Relaxed structures: Fd-3m Ge(110) on I-42d CuAlSe2(110)

2 cells of Ge(110) on 1 of CuAlSe2(110), with [1-12] along [1-11]; the film is strained by −1.5% and −2.7% in the plane and +1.7% along its normal. The learned potential PET-MAD placed the film on the substrate, for up to three pairs of terminations. DFT then relaxed up to 6 Å on each side of the interface, with the rest of the substrate held and the rest of the film rigid, and the same atoms of each slab alone.

The interface (Al12Cu12Ge44H4Se24), relaxed in r2SCAN+rVV10:
96
Lattice="6.7721 0 0 -2.1821 6.4109 0 0 0 60.48" pbc="T T F"
Se 3.432 2.434 7.427
Se -1.087 5.699 7.823
Cu 5.287 3.404 8.434
Al 3.074 0.429 8.467
Cu 2.54 2.913 9.57
Se 0.108 2.388 9.831
Se 2.338 5.476 9.76
Al 4.545 6.397 9.775
Al -1.056 3.22 11.741
Cu 1.213 6.386 11.683
Se 3.455 2.398 11.764
Se -1.074 5.612 11.756
Cu 0 0 13.719
Se 0.033 2.411 13.711
Al 2.295 3.205 13.719
Se 2.319 5.603 13.727
Al 3.386 0 15.69
Se 3.41 2.398 15.682
Cu -1.091 3.205 15.69
Se -1.058 5.616 15.698
Al 0 0 17.662
Se 0.023 2.398 17.67
Cu 2.295 3.205 17.662
Se 2.328 5.616 17.653
Cu 3.386 0 19.633
Se 3.419 2.411 19.641
Al -1.091 3.205 19.633
Se -1.068 5.603 19.625
Cu 0 0 21.604
Se 0.033 2.411 21.596
Al 2.295 3.205 21.604
Se 2.319 5.603 21.612
Al 3.386 0 23.575
Se 3.41 2.398 23.567
Cu -1.091 3.205 23.575
Se -1.058 5.616 23.583
Al 6.762 0 25.536
Cu 2.291 3.21 25.535
Se 2.32 5.616 25.541
Se 0.02 2.4 25.57
Se 3.404 2.404 27.511
Al 5.648 3.22 27.519
Se -1.059 5.608 27.477
Cu 1.217 6.404 27.54
Se 0.077 2.34 29.461
Se 2.342 5.591 29.478
Cu 4.621 6.315 29.508
Al 2.391 3.199 29.553
Ge -1.003 5.575 31.36
Ge 3.561 2.253 31.498
Ge 1.304 6.242 31.639
Ge -0.966 3.171 31.659
Ge -1.91 6.189 33.54
Ge 0.252 2.197 33.553
Ge 2.53 3.019 33.572
Ge 2.567 5.437 33.566
Ge 3.637 2.219 35.585
Ge -0.853 3.016 35.577
Ge -0.841 5.432 35.585
Ge 1.442 6.215 35.583
Ge 0.251 2.223 37.605
Ge 2.539 3.008 37.605
Ge 2.546 5.428 37.605
Ge -1.938 6.214 37.605
Ge 3.637 2.223 39.639
Ge -0.847 3.008 39.639
Ge -0.84 5.428 39.639
Ge 1.448 6.214 39.639
Ge 0.251 2.223 41.674
Ge 2.539 3.008 41.673
Ge 2.546 5.428 41.674
Ge -1.938 6.214 41.673
Ge 3.637 2.223 43.708
Ge -0.847 3.008 43.708
Ge -0.84 5.428 43.708
Ge 1.448 6.214 43.708
Ge 0.251 2.223 45.742
Ge 2.539 3.008 45.742
Ge 2.546 5.428 45.742
Ge -1.938 6.214 45.742
Ge 3.639 2.222 47.773
Ge -0.847 3.008 47.772
Ge -0.839 5.428 47.773
Ge 1.448 6.213 47.772
Ge 0.246 2.226 49.806
Ge 2.541 3.007 49.802
Ge 2.541 5.431 49.806
Ge -1.936 6.213 49.802
Ge 3.642 2.218 51.823
Ge -0.854 3.013 51.828
Ge -0.835 5.424 51.823
Ge 1.441 6.218 51.828
H -0.073 2.45 53.029
H 2.859 2.78 53.024
H 2.222 5.655 53.029
H -1.618 5.986 53.024

The strained slab of Fd-3m Ge(110) alone (Ge44H4), relaxed in r2SCAN+rVV10:
48
Lattice="6.7721 0 0 -2.1821 6.4109 0 0 0 35.84" pbc="T T F"
Ge 3.379 2.403 6.973
Ge -1.098 5.609 6.973
Ge 3.228 0.088 7.79
Ge 5.522 3.293 7.79
Ge 2.565 2.991 9.304
Ge -1.912 6.197 9.304
Ge 0.232 2.237 9.386
Ge 2.527 5.443 9.385
Ge 3.615 2.24 11.393
Ge -0.857 3.018 11.437
Ge -0.862 5.445 11.393
Ge 1.438 6.223 11.437
Ge 0.248 2.228 13.451
Ge 2.536 3.013 13.45
Ge 2.543 5.433 13.451
Ge -1.941 6.218 13.45
Ge 3.634 2.228 15.485
Ge -0.85 3.013 15.485
Ge -0.843 5.433 15.485
Ge 1.445 6.218 15.485
Ge 0.248 2.228 17.519
Ge 2.536 3.013 17.519
Ge 2.543 5.433 17.519
Ge -1.941 6.218 17.519
Ge 3.634 2.228 19.554
Ge -0.85 3.013 19.553
Ge -0.843 5.433 19.554
Ge 1.445 6.218 19.553
Ge 0.248 2.228 21.588
Ge 2.536 3.013 21.588
Ge 2.543 5.433 21.588
Ge -1.941 6.218 21.588
Ge 3.636 2.227 23.619
Ge -0.85 3.013 23.618
Ge -0.841 5.433 23.619
Ge 1.445 6.218 23.618
Ge 2.538 3.012 25.648
Ge -1.939 6.218 25.648
Ge 0.243 2.23 25.651
Ge 2.538 5.436 25.651
Ge 3.639 2.223 27.669
Ge -0.857 3.017 27.673
Ge -0.838 5.428 27.669
Ge 1.438 6.223 27.673
H -0.076 2.454 28.875
H 2.856 2.785 28.869
H 2.219 5.66 28.875
H -1.621 5.991 28.869
